Relaxed structures from a DFT study of Hf on Si's site next to interstitial H in SiO2 (P3221)

They can include metastable forms and reference structures, such as a clean host or a free molecule. Learned potentials proposed many of the starting structures, and made any amorphous part.

A periodic cell (HHfO96Si47, net moment 1 μB), relaxed in HSE06:
145
Lattice="-12.2981 4.2602 0 -2.4596 -12.7805 0 7.3788 4.2602 10.8321" pbc="T T T"
Si -8.539 -6.264 0.015
Si -3.635 -6.26 0.001
Si -6.103 -1.999 0.026
Si -1.13 -2.021 0.03
Si -8.518 2.306 0.006
O -9.546 -1.993 0.44
O -7.037 2.656 0.538
O -4.544 -10.27 0.609
O -11.99 -6.015 0.617
O -2.179 -6.01 0.645
O -7.098 -6.001 0.68
O -4.651 -1.768 0.684
O -11.979 2.481 0.695
O -2.125 -11.035 1.137
O -7.119 -2.583 1.142
O -12.023 -2.537 1.112
O -4.558 1.923 1.138
O -9.556 -6.777 1.159
O -4.633 -6.744 1.17
O -2.168 -2.523 1.16
O -9.468 1.8 1.218
Si -8.641 -2.481 1.678
Si -6.046 2.127 1.698
Si -3.571 -10.776 1.793
Si -11.019 -6.554 1.79
Si -6.08 -6.501 1.826
Si -1.156 -6.511 1.787
Si -3.613 -2.261 1.817
Si -10.943 2.018 1.848
O -6.595 0.729 2.226
O -9.122 -3.886 2.304
O -11.556 -7.94 2.406
O -6.593 -7.882 2.467
O -1.676 -7.874 2.461
O -4.141 -3.617 2.499
O -11.414 0.607 2.462
O -1.646 0.637 2.455
H -5.943 -1.397 2.828
O -1.026 -5.383 2.932
O -8.779 -1.409 2.857
O -3.512 -1.121 2.95
O -6.029 3.168 2.931
O -3.509 -9.658 2.954
O -10.991 -5.499 3.013
O -5.99 -5.396 2.994
O 1.38 -1.136 3.025
Si -7.536 -8.512 3.611
Si -2.609 -8.501 3.614
Si -10.013 -4.351 3.573
Si -0.066 -4.28 3.602
Hf -7.683 -0.031 3.616
Si -2.578 0.007 3.611
Si -10.019 4.321 3.624
Si -5.059 -4.266 3.655
O -3.567 -7.376 4.25
O -10.9 -3.167 4.208
O -0.985 -3.126 4.244
O 1.327 1.228 4.196
O -8.477 -7.394 4.277
O -6.019 -3.169 4.341
O -3.52 1.131 4.267
O -8.79 1.36 4.347
O -9.056 -4.902 4.749
O -1.689 -9.089 4.803
O -4.098 -4.883 4.793
O 0.848 -4.934 4.758
O -1.669 -0.648 4.77
O -4.148 3.623 4.758
O -9.097 3.861 4.873
O -6.577 -0.68 5.061
Si -8.549 -6.27 5.426
Si -3.603 -6.276 5.429
Si 1.354 -6.327 5.388
Si -1.097 -2.013 5.4
Si -3.63 2.253 5.42
Si 1.28 2.292 5.412
Si -8.619 2.455 5.501
Si -6.033 -2.098 5.557
O -9.467 -1.849 6.018
O 0.343 -1.692 6.043
O -7.087 2.537 6.003
O -2.138 -6.076 6.065
O -7.092 -6.027 6.062
O -4.532 -1.908 6.086
O -2.193 2.513 6.092
O 2.728 2.51 6.082
O -4.621 -6.756 6.582
O 0.34 -6.796 6.556
O -2.06 -2.581 6.567
O -4.659 1.755 6.556
O 0.269 1.766 6.555
O -7.104 6.035 6.586
O -7.023 -2.638 6.713
O 2.796 -2.264 6.767
Si -6.08 -6.518 7.216
Si -1.109 -6.536 7.22
Si -3.51 -2.378 7.229
Si -8.51 -2.316 7.245
Si -6.114 2.022 7.188
Si -1.167 2.021 7.234
Si 3.736 1.997 7.232
Si 1.278 -2.155 7.272
O 0.778 -3.574 7.828
O -1.623 -7.888 7.925
O 3.219 -7.93 7.89
O -4.043 -3.744 7.888
O -1.68 0.645 7.892
O 3.215 0.608 7.862
O -6.651 0.662 7.854
O -4.134 4.881 7.857
O -1.022 -5.385 8.346
O -6.042 3.154 8.337
O -6.021 -5.395 8.371
O 3.823 -5.405 8.356
O -3.455 -1.248 8.367
O 3.822 3.091 8.418
O -1.068 3.157 8.374
O 1.245 -1.066 8.458
Si -5.074 -4.266 9.015
Si -0.108 -4.235 8.999
Si -7.554 0.005 9.014
Si -2.614 -0.045 9.01
Si 2.28 0.023 9.041
Si -5.07 4.247 9.003
Si 2.307 -8.555 9.059
Si -0.141 4.282 9.055
O -5.986 -3.08 9.607
O -3.682 1.016 9.585
O 1.39 -7.401 9.704
O -1.05 -3.132 9.696
O 3.807 -3.135 9.691
O 1.386 1.2 9.66
O -5.963 5.384 9.703
O -1.077 5.431 9.691
O 0.901 -4.847 10.095
O -4.134 3.56 10.119
O -4.217 -4.868 10.23
O -6.604 -0.615 10.163
O -1.683 -0.626 10.194
O 3.217 -0.625 10.182
O 0.742 3.648 10.247
O 5.72 3.612 10.207
Si -3.674 2.148 10.732
Si 1.379 -6.213 10.793
Si -6.063 -1.992 10.796

A periodic cell (HHfO96Si47, charge +1), relaxed in HSE06:
145
Lattice="-12.2981 4.2602 0 -2.4596 -12.7805 0 7.3788 4.2602 10.8321" pbc="T T T"
Si -8.559 -6.27 0.016
Si -3.646 -6.255 0.001
Si -1.113 -1.97 0.022
Si -8.562 2.271 0.013
Si -6.119 -1.971 0.054
O -9.541 -1.959 0.495
O -7.073 2.614 0.528
O -4.587 -10.253 0.641
O -12.041 -6.054 0.623
O -2.184 -6.022 0.631
O -7.113 -6.03 0.679
O -4.666 -1.719 0.702
O -11.966 2.515 0.705
O -2.187 -11.083 1.134
O -9.585 -6.79 1.147
O -12.022 -2.516 1.125
O -2.166 -2.446 1.15
O -4.591 1.818 1.056
O -4.637 -6.757 1.167
O -7.102 -2.515 1.225
O -9.475 1.753 1.254
Si -6.052 2.078 1.647
Si -8.639 -2.486 1.713
Si -3.616 -10.777 1.815
Si -11.047 -6.573 1.782
Si -6.089 -6.531 1.813
Si -1.17 -6.515 1.783
Si -3.621 -2.262 1.801
Si -10.959 2.011 1.862
O -6.614 0.669 2.2
O -9.118 -3.893 2.32
O -11.559 -7.963 2.413
O -4.125 -3.661 2.424
O -6.594 -7.915 2.455
O -1.671 -7.887 2.453
O -11.46 0.605 2.46
O -1.755 0.674 2.515
O -1.079 -5.382 2.927
O -8.769 -1.435 2.936
O -5.999 3.087 2.904
O -3.51 -9.662 2.969
O -11.016 -5.505 2.993
O -6.003 -5.416 2.98
O -3.555 -1.186 3.007
O 1.386 -1.162 3.056
Si -7.527 -8.57 3.589
Si -2.6 -8.504 3.614
Si -10.027 -4.38 3.573
Si -5.034 -4.298 3.59
Si -0.115 -4.286 3.597
Hf -7.705 -0.011 3.583
Si -10.019 4.31 3.635
Si -2.623 -0.048 3.657
O -3.558 -7.371 4.238
O -10.898 -3.19 4.217
O 1.331 1.218 4.205
O -8.472 -7.473 4.279
O -5.969 -3.137 4.254
O -1.019 -3.133 4.262
O -3.69 0.951 4.39
O -8.741 1.331 4.419
O -9.067 -4.963 4.728
O 0.807 -4.948 4.738
H -5.292 -0.094 4.725
O -4.124 3.537 4.711
O -1.685 -9.091 4.806
O -4.108 -4.88 4.772
O -1.678 -0.667 4.802
O -6.136 -0.592 4.838
O -9.082 3.85 4.876
Si -8.554 -6.327 5.409
Si -3.603 -6.274 5.416
Si 1.318 -6.332 5.374
Si -1.077 -2.026 5.427
Si 1.293 2.292 5.415
Si -5.886 -2.142 5.497
Si -3.645 2.202 5.45
Si -8.603 2.475 5.549
O -7.097 -6.056 6.037
O -9.502 -1.795 5.992
O 0.378 -1.704 6.032
O -2.174 2.419 6.039
O -7.066 2.549 6.038
O -2.146 -6.058 6.062
O -4.436 -1.968 6.096
O 2.746 2.514 6.071
O -7.048 -2.397 6.542
O -4.624 -6.759 6.565
O 0.324 -6.805 6.553
O -1.994 -2.589 6.639
O -4.662 1.774 6.623
O 0.295 1.763 6.568
O -7.103 5.979 6.574
O 2.813 -2.249 6.805
Si -6.084 -6.527 7.199
Si -1.123 -6.53 7.219
Si -8.527 -2.249 7.197
Si -1.153 1.997 7.223
Si 3.749 2.004 7.227
Si -3.441 -2.401 7.301
Si 1.285 -2.144 7.293
Si -6.118 2.051 7.254
O -8.979 -3.653 7.824
O -1.652 -7.875 7.928
O -4.017 -3.749 7.947
O 0.791 -3.563 7.851
O -1.662 0.632 7.904
O 3.194 0.649 7.898
O -6.653 0.662 7.865
O -4.135 4.877 7.857
O -6.03 -5.378 8.331
O -1.025 -5.376 8.339
O 3.807 -5.381 8.34
O -1.097 3.16 8.338
O -3.458 -1.226 8.386
O 3.887 3.133 8.375
O -6.051 3.169 8.403
O 1.231 -1.04 8.462
Si 2.38 -8.515 9
Si -5.095 -4.278 9.034
Si -0.123 -4.223 9.001
Si -7.571 0.013 9.028
Si -2.604 -0.027 9.033
Si -5.057 4.271 9.032
Si -0.177 4.28 9.041
Si 2.26 0.044 9.066
O 1.469 -7.338 9.61
O -6.023 -3.087 9.59
O -3.655 1.052 9.603
O -1.083 -3.118 9.675
O 3.789 -3.121 9.679
O 1.355 1.196 9.717
O -5.945 5.421 9.712
O -1.131 5.414 9.683
O 0.857 -4.833 10.127
O -4.113 3.593 10.145
O -6.649 -0.635 10.181
O -1.687 -0.613 10.222
O 3.204 -0.616 10.195
O 0.702 3.651 10.241
O 5.77 3.664 10.174
O -4.285 -4.9 10.271
Si 1.372 -6.215 10.761
Si -6.116 -2.022 10.805
Si -3.663 2.178 10.758

A periodic cell (HHfO96Si47, charge -1), relaxed in HSE06:
145
Lattice="-12.2981 4.2602 0 -2.4596 -12.7805 0 7.3788 4.2602 10.8321" pbc="T T T"
Si -13.491 -6.257 0.014
Si -8.567 -6.271 0.007
Si -6.021 -1.989 0.002
Si -1.144 -1.988 0.019
Si -11.029 -1.961 0.079
O -2.154 -6.405 0.306
O -4.62 -10.294 0.634
O -7.027 2.504 0.63
O -11.959 2.562 0.57
O -12.044 -5.965 0.663
O -7.117 -6.023 0.665
O -9.558 -1.74 0.693
O -4.58 -1.74 0.677
O -9.589 -6.77 1.146
O -4.645 -6.793 1.109
O -7.065 -2.468 1.128
O -4.6 1.727 1.133
O -9.488 1.826 1.118
O -2.178 -11.015 1.192
O -2.11 -2.459 1.224
O -12.038 -2.449 1.234
Si -1.304 -6.613 1.665
Si -10.971 1.993 1.727
Si -3.64 -10.781 1.818
Si -11.029 -6.486 1.808
Si -6.077 -6.52 1.793
Si -8.511 -2.26 1.803
Si -3.577 -2.234 1.847
Si -6.044 1.984 1.797
O -11.491 0.595 2.255
O -1.702 -8.01 2.384
O -11.571 -7.862 2.439
O -8.974 -3.678 2.405
O -6.584 -7.889 2.471
O -4.109 -3.621 2.453
O -6.575 0.615 2.454
O -1.7 0.623 2.467
O -1.601 -5.375 2.598
O -5.961 -5.395 2.938
O 1.372 -1.17 2.924
O -3.605 -9.671 2.987
O -10.888 -5.382 2.966
O -8.424 -1.155 2.969
O -3.536 -1.127 3.022
O -5.963 3.105 2.954
Si -7.528 -8.517 3.616
Si -2.614 -8.55 3.594
Si -5.029 -4.264 3.604
Si -9.926 -4.24 3.589
Si -7.511 -0.007 3.62
Si -2.636 0.05 3.65
Si -10.019 4.238 3.586
Hf -0.279 -4.403 3.718
O -8.487 -7.392 4.244
O -10.806 -3.072 4.186
O -5.959 -3.118 4.242
O -3.6 1.205 4.229
O -3.508 -7.392 4.262
O -8.426 1.146 4.256
O 1.328 1.083 4.268
O -1.39 -2.99 4.45
H -0.296 -6.155 4.473
O -8.999 -4.89 4.741
O -9.055 3.631 4.728
O -1.695 -9.192 4.752
O -4.133 -4.904 4.779
O -6.589 -0.635 4.785
O -4.164 3.672 4.813
O -1.727 -0.449 4.885
O 1.221 -4.594 5.001
Si 1.246 -6.181 5.343
Si -8.537 -6.27 5.405
Si -3.604 -6.28 5.424
Si -6.06 -2.018 5.416
Si 1.261 2.213 5.415
Si -8.552 2.263 5.408
Si -3.66 2.276 5.435
Si -1.243 -1.845 5.542
O -9.525 -1.989 6.014
O -7.085 -6.061 6.065
O -2.18 -6.003 6.113
O -4.609 -1.725 6.061
O 0.276 -1.69 6.06
O -7.109 2.525 6.077
O -2.212 2.509 6.096
O 2.711 2.46 6.066
O -4.629 -6.795 6.562
O 0.35 -6.718 6.628
O -7.031 -2.576 6.568
O 2.737 -2.454 6.574
O -4.668 1.748 6.579
O 0.242 1.729 6.571
O -7.103 6.032 6.552
O -2.148 -2.245 6.818
Si -6.07 -6.53 7.225
Si -1.117 -6.517 7.223
Si -8.528 -2.39 7.16
Si 1.272 -2.241 7.201
Si -6.117 2.007 7.237
Si -1.197 1.999 7.24
Si 3.745 1.993 7.209
Si -3.672 -2.152 7.301
O -1.643 -7.914 7.839
O -8.971 -3.766 7.882
O -4.161 -3.567 7.877
O 0.739 -3.602 7.868
O -6.663 0.639 7.882
O -1.756 0.647 7.909
O 3.257 0.601 7.851
O -4.137 4.894 7.908
O 3.835 -5.516 8.309
O -5.971 -5.391 8.362
O -1.095 -5.41 8.405
O 1.34 -1.118 8.367
O -6.007 3.135 8.382
O -1.061 3.121 8.39
O 3.812 3.105 8.375
O -3.721 -1.042 8.472
Si 2.314 -8.549 9.013
Si -0.158 -4.262 9.028
Si -5.057 -4.249 9.029
Si -7.619 -0.074 8.972
Si 2.324 -0.024 9.007
Si -0.102 4.256 9.009
Si -2.683 0.032 9.08
Si -5.084 4.267 9.054
O 3.593 -3.282 9.544
O 1.399 -7.371 9.623
O -6.004 -3.156 9.73
O -1.098 -3.142 9.701
O 1.448 1.133 9.697
O -6.033 5.398 9.699
O -1.025 5.401 9.658
O -3.574 1.177 9.757
O -4.059 -4.868 10.13
O 3.262 -0.716 10.119
O 0.789 -4.887 10.178
O -6.687 -0.663 10.156
O -1.715 -0.641 10.18
O 0.849 3.639 10.156
O 5.647 3.626 10.222
O -4.154 3.659 10.216
Si 3.689 -2.156 10.695
Si 1.313 -6.274 10.801
Si -1.096 6.54 10.797

A periodic cell (HHfO96Si47, net moment 1 μB), relaxed in HSE06:
145
Lattice="-12.2981 4.2602 0 -2.4596 -12.7805 0 7.3788 4.2602 10.8321" pbc="T T T"
Si -8.582 -6.269 0.002
Si -1.11 -1.97 0.011
Si -8.53 2.249 0.028
Si -6.11 -1.948 0.086
O -9.531 -2.091 0.356
O -4.581 -10.267 0.635
O -12.014 -6.041 0.625
O -7.049 2.503 0.599
O -7.136 -5.983 0.653
O -2.193 -6.02 0.658
O -4.653 -1.711 0.727
O -11.969 2.53 0.693
O -2.159 -11.052 1.131
O -4.667 -6.752 1.136
O -12.022 -2.527 1.104
O -2.158 -2.456 1.135
O -4.568 1.769 1.101
O -9.573 -6.794 1.163
O -7.115 -2.474 1.237
O -9.499 1.759 1.226
Si -8.675 -2.45 1.671
Si -6.035 1.958 1.737
Si -3.594 -10.772 1.801
Si -11.035 -6.57 1.794
Si -6.112 -6.495 1.791
Si -1.159 -6.527 1.786
Si -3.599 -2.253 1.817
Si -10.967 2.004 1.847
O -9.101 -3.862 2.327
O -6.526 0.564 2.331
O -11.561 -7.956 2.419
O -6.632 -7.878 2.425
O -4.088 -3.656 2.435
O -11.491 0.605 2.435
O -1.654 -7.905 2.453
O -1.682 0.657 2.492
O -8.947 -1.309 2.752
O -1.06 -5.409 2.942
O -5.968 3.058 2.928
O -3.514 -9.656 2.958
O -10.995 -5.496 2.997
O -5.999 -5.384 2.953
O -3.492 -1.167 3.008
O 1.381 -1.174 3.044
Si -7.521 -8.567 3.576
Si -2.594 -8.511 3.612
Si -10.004 -4.365 3.571
Si -5.048 -4.253 3.59
Si -0.106 -4.292 3.596
Si -2.554 -0.034 3.649
Si -10.006 4.275 3.637
Hf -7.699 -0.19 3.702
O -3.538 -7.366 4.232
O -10.893 -3.192 4.223
O -5.981 -3.079 4.184
O 1.349 1.179 4.23
O -8.465 -7.479 4.289
O -1.014 -3.143 4.262
O -3.563 1.019 4.377
O -8.724 1.187 4.556
O -9.054 -4.966 4.727
O 0.817 -4.945 4.741
O -4.067 3.588 4.686
O -1.693 -9.123 4.801
O -4.136 -4.882 4.765
O -1.612 -0.657 4.793
H -5.053 0.079 4.757
O -9.065 3.767 4.845
O -5.923 -0.354 4.894
Si -8.548 -6.328 5.413
Si -3.611 -6.262 5.404
Si 1.326 -6.331 5.377
Si -6.015 -1.976 5.377
Si -1.077 -2.038 5.43
Si -3.592 2.26 5.441
Si 1.294 2.268 5.421
Si -8.587 2.411 5.571
O -4.511 -2.038 5.998
O -9.512 -1.808 6.015
O -7.1 -6.051 6.062
O -2.157 -6.042 6.06
O 0.375 -1.745 6.06
O -2.136 2.495 6.064
O 2.746 2.514 6.07
O -7.056 2.58 6.058
O 0.309 -6.808 6.537
O -4.624 -6.77 6.551
O -2.042 -2.578 6.604
O -6.996 -2.372 6.608
O 0.302 1.741 6.581
O -4.625 1.827 6.597
O -7.106 5.978 6.572
O 2.825 -2.203 6.868
Si -6.072 -6.53 7.207
Si -1.13 -6.525 7.209
Si -3.53 -2.404 7.2
Si -8.491 -2.234 7.194
Si -1.143 1.997 7.241
Si 3.751 2.012 7.228
Si -6.089 2.055 7.237
Si 1.29 -2.14 7.328
O -8.96 -3.632 7.839
O -4.121 4.864 7.85
O -1.657 -7.874 7.912
O -4.015 -3.757 7.921
O 0.817 -3.56 7.906
O -1.702 0.635 7.887
O -6.619 0.667 7.854
O 3.18 0.671 7.909
O -1.016 -5.379 8.335
O 3.802 -5.357 8.339
O -3.534 -1.218 8.288
O -5.993 -5.414 8.368
O -1.059 3.134 8.376
O -6.033 3.159 8.405
O 3.894 3.151 8.361
O 1.207 -1.015 8.48
Si 2.386 -8.5 8.995
Si -5.047 -4.296 9.035
Si -0.122 -4.238 9.026
Si -2.677 -0.052 8.976
Si -7.543 0.016 9.009
Si -5.044 4.264 9.026
Si 2.253 0.058 9.079
Si -0.152 4.279 9.051
O -3.747 1.02 9.541
O 1.46 -7.343 9.619
O -5.983 -3.123 9.62
O -1.092 -3.14 9.69
O 3.829 -3.12 9.684
O -5.929 5.42 9.701
O -1.119 5.402 9.683
O 1.364 1.207 9.754
O -4.102 3.578 10.137
O 0.829 -4.859 10.167
O -1.775 -0.657 10.171
O -6.613 -0.645 10.15
O 3.218 -0.616 10.182
O 0.751 3.677 10.243
O 5.766 3.662 10.168
O -4.188 -4.901 10.253
Si -3.681 2.134 10.707
Si 1.357 -6.241 10.792
Si -6.082 -2.021 10.795
Si 3.737 -1.994 10.83

A periodic cell (HHfO96Si47, net moment 1 μB), relaxed in HSE06:
145
Lattice="-12.2981 4.2602 0 -2.4596 -12.7805 0 7.3788 4.2602 10.8321" pbc="T T T"
Si -8.554 -6.27 0.007
Si -13.457 -6.245 0.028
Si -6.028 -1.988 0.015
Si -1.138 -1.954 0.001
Si -11.03 -1.977 0.08
O -2.149 -6.298 0.373
O -11.954 2.635 0.541
O -4.608 -10.302 0.596
O -7.096 -6.02 0.647
O -7.004 2.529 0.616
O -12.013 -5.978 0.688
O -9.566 -1.741 0.7
O -4.58 -1.746 0.684
O -4.629 -6.783 1.112
O -7.069 -2.468 1.148
O -4.589 1.739 1.126
O -9.473 1.879 1.103
O -2.169 -11.014 1.181
O -9.555 -6.761 1.171
O -2.084 -2.439 1.226
O -12.03 -2.479 1.25
Si -1.293 -6.693 1.676
Si -10.952 2.08 1.683
Si -3.644 -10.798 1.788
Si -10.998 -6.495 1.83
Si -6.065 -6.507 1.788
Si -8.516 -2.245 1.814
Si -3.563 -2.217 1.848
Si -6.031 2.005 1.792
O -11.496 0.672 2.203
O -1.751 -8.096 2.327
O -9.005 -3.64 2.449
O -6.581 0.641 2.448
O -1.703 0.6 2.428
O -11.536 -7.867 2.467
O -6.573 -7.871 2.469
O -4.047 -3.624 2.459
O -1.537 -5.549 2.77
O -5.943 -5.371 2.924
O 1.379 -1.145 2.923
O -3.651 -9.706 2.978
O -10.883 -5.384 2.993
O -8.438 -1.133 2.975
O -3.535 -1.114 3.028
O -5.95 3.12 2.954
Si -2.656 -8.593 3.578
Si -7.517 -8.498 3.615
Si -9.921 -4.259 3.622
Si -4.995 -4.26 3.596
Hf -0.359 -4.258 3.577
Si -7.505 0.009 3.614
Si -2.641 0.082 3.635
Si -10.002 4.246 3.604
O -8.48 -7.372 4.239
O -3.523 -7.411 4.242
O -5.916 -3.108 4.237
O -3.6 1.249 4.194
O -10.829 -3.119 4.294
O -1.404 -2.853 4.346
O -8.447 1.134 4.267
O 1.326 1.072 4.282
H -0.751 -7.092 4.38
O -1.735 -9.225 4.74
O -9.054 3.627 4.749
O -8.976 -4.875 4.773
O -4.088 -4.911 4.76
O -6.583 -0.63 4.773
O -4.153 3.704 4.819
O 0.826 -4.923 4.941
O -1.734 -0.369 4.899
Si -8.518 -6.273 5.419
Si -3.581 -6.295 5.406
Si -6.025 -2.001 5.4
Si 1.254 2.203 5.425
Si -8.551 2.256 5.419
Si -3.646 2.3 5.421
Si 1.374 -6.312 5.504
Si -1.246 -1.775 5.519
O -2.116 -6.042 6.049
O 0.283 -1.693 6.024
O 2.712 2.473 6.05
O -7.065 -6.078 6.078
O -9.453 -1.832 6.101
O -4.586 -1.687 6.051
O -7.114 2.509 6.092
O -2.197 2.516 6.088
O -4.588 -6.771 6.574
O -6.993 -2.575 6.557
O 2.713 -2.49 6.555
O 0.252 1.731 6.599
O -4.652 1.763 6.562
O -7.1 6.034 6.553
O 0.361 -6.842 6.651
O -2.135 -2.25 6.775
Si -1.118 -6.551 7.226
Si -6.037 -6.524 7.237
Si -8.44 -2.363 7.225
Si 1.262 -2.225 7.196
Si -6.091 2.018 7.237
Si -1.199 2.001 7.246
Si 3.742 1.999 7.197
Si -3.654 -2.144 7.284
O -1.668 -7.928 7.842
O -4.15 -3.565 7.839
O 0.725 -3.594 7.845
O 3.244 0.615 7.845
O -8.991 -3.739 7.852
O -6.609 0.644 7.898
O -1.754 0.644 7.907
O -4.085 4.9 7.939
O 3.935 -5.528 8.392
O -5.958 -5.37 8.362
O -1.076 -5.415 8.369
O 1.335 -1.104 8.355
O -1.081 3.116 8.408
O 3.807 3.122 8.353
O -5.989 3.157 8.372
O -3.694 -1.058 8.473
Si 2.297 -8.531 8.994
Si -0.163 -4.254 9.017
Si -5.037 -4.223 9.012
Si -7.54 -0.046 9.018
Si 2.314 -0.007 9.004
Si -0.121 4.249 9.025
Si -2.672 0.028 9.084
Si -5.065 4.279 9.06
O 1.381 -7.352 9.594
O 3.665 -3.254 9.568
O -5.974 -3.116 9.711
O -1.106 -3.141 9.694
O 1.434 1.139 9.705
O -6.009 5.42 9.698
O -1.025 5.416 9.661
O -3.576 1.167 9.757
O -4.028 -4.835 10.109
O 3.257 -0.697 10.114
O 0.791 -4.875 10.161
O -6.608 -0.609 10.21
O -1.707 -0.636 10.191
O -4.175 3.648 10.246
O 0.835 3.64 10.174
O 5.632 3.648 10.202
Si 3.704 -2.118 10.711
Si 1.313 -6.264 10.785
Si -1.07 6.574 10.78

A periodic cell (HHfO96Si47, charge -1), relaxed in HSE06:
145
Lattice="-12.2981 4.2602 0 -2.4596 -12.7805 0 7.3788 4.2602 10.8321" pbc="T T T"
Si -3.63 -6.286 0.026
Si -6.083 -2.018 0.014
Si -1.173 -2.063 0.076
O -9.509 -9.933 0.468
O -9.507 -1.998 0.455
O -4.571 -10.272 0.611
O -11.981 -6.046 0.593
O -7.11 -5.995 0.653
O -2.179 -6.049 0.683
O -4.633 -1.753 0.661
O -12.056 2.488 0.785
O -2.127 -11.001 1.139
O -9.553 -6.798 1.128
O -2.224 -2.689 1.126
O -7.088 -2.581 1.143
O -11.997 -2.526 1.107
O -9.506 1.907 1.149
O -4.612 1.954 1.121
O -4.657 -6.737 1.184
Si -6.135 2.146 1.616
Si -8.602 -2.484 1.699
Si -3.574 -10.739 1.789
Si -11.012 -6.575 1.771
Si -6.117 -6.5 1.821
Si -1.119 -6.509 1.806
Si -3.636 -2.29 1.81
O -6.832 0.77 1.911
Si -10.938 2.038 1.864
O -9.102 -3.911 2.275
O -11.552 -7.949 2.406
O -6.651 -7.886 2.437
O -1.61 -7.871 2.501
O -4.253 -3.595 2.51
O -11.346 0.607 2.484
O -1.612 0.685 2.479
O -3.511 -9.597 2.927
O -0.974 -5.371 2.936
O -8.73 -1.452 2.898
O -3.353 -1.168 2.908
O -6.058 3.107 2.923
O -10.981 -5.508 2.982
O -6.051 -5.407 3.001
O 1.391 -1.14 3.063
H -5.707 -0.828 3.416
Si -9.994 -4.366 3.545
Hf -7.44 -0.155 3.549
Si -7.575 -8.556 3.58
Si -2.593 -8.478 3.622
Si -0.001 -4.283 3.62
Si -2.537 0.004 3.606
Si -9.995 4.314 3.645
Si -5.163 -4.238 3.672
O -3.545 -7.336 4.234
O -10.886 -3.19 4.187
O 1.351 1.233 4.206
O -8.427 1.43 4.232
O -8.52 -7.45 4.268
O -0.927 -3.134 4.265
O -3.516 1.095 4.268
O -6.149 -3.194 4.383
O -9.049 -4.94 4.717
O -4.153 3.595 4.712
O -1.707 -9.094 4.82
O 0.906 -4.958 4.771
O -4.16 -4.858 4.783
O -1.608 -0.62 4.764
O -9.083 3.855 4.892
Si 1.372 -6.373 5.393
Si -8.558 -6.308 5.401
Si -3.617 -6.232 5.41
Si -1.094 -2.003 5.399
O -7.016 -0.759 5.404
Si -3.638 2.235 5.398
Si 1.281 2.291 5.423
Si -8.517 2.433 5.442
Si -6.169 -2.088 5.585
O -7.088 -6.097 6.014
O -2.157 -6.01 6.049
O -4.63 -1.822 6.021
O -9.493 -1.996 6.101
O 0.321 -1.687 6.089
O -2.197 2.512 6.062
O 2.725 2.511 6.099
O -7.073 2.671 6.13
O 0.29 -6.834 6.503
O -2.142 -2.542 6.503
O -4.612 -6.746 6.57
O 2.799 -2.381 6.611
O -4.658 1.76 6.552
O 0.266 1.774 6.565
O -7.101 6.046 6.588
O -6.992 -2.823 6.8
Si -3.599 -2.306 7.147
Si -6.079 -6.526 7.191
Si -1.133 -6.528 7.186
Si 1.334 -2.209 7.225
Si -1.182 2.035 7.22
Si 3.742 1.996 7.242
Si -6.088 2.052 7.237
Si -8.467 -2.39 7.291
O -4.13 -3.675 7.806
O 0.805 -3.616 7.791
O -1.673 -7.878 7.873
O 3.245 0.6 7.871
O -6.632 0.698 7.898
O -1.685 0.657 7.879
O -4.087 4.869 7.859
O 3.258 -7.972 8.011
O -6.06 -5.384 8.326
O -1.012 -5.396 8.327
O -3.509 -1.192 8.306
O 3.872 -5.429 8.357
O 1.363 -1.145 8.436
O -5.956 3.135 8.425
O 3.81 3.081 8.434
O -1.111 3.18 8.352
Si -5.124 -4.233 8.944
Si -0.094 -4.243 8.97
Si -7.542 0 9.019
Si -2.638 -0.03 8.982
Si 2.327 -0.013 9.047
Si -5.003 4.265 9.037
Si -0.149 4.282 9.034
Si 2.279 -8.577 9.121
O -6.035 -3.08 9.603
O -1.031 -3.121 9.645
O -3.665 1.06 9.579
O 1.351 -7.407 9.717
O 3.797 -3.167 9.719
O 1.403 1.128 9.684
O -5.903 5.42 9.691
O -1.036 5.439 9.713
O -4.22 -4.839 10.116
O 0.908 -4.842 10.077
O -6.58 -0.599 10.173
O -1.719 -0.649 10.156
O 3.274 -0.641 10.19
O -4.061 3.612 10.171
O 0.774 3.593 10.154
O 5.621 3.576 10.317
Si -3.63 2.173 10.746
Si 1.348 -6.21 10.797
Si -6.065 -1.99 10.789
Si -1.167 -2.013 10.812
Si -1.132 6.635 10.798
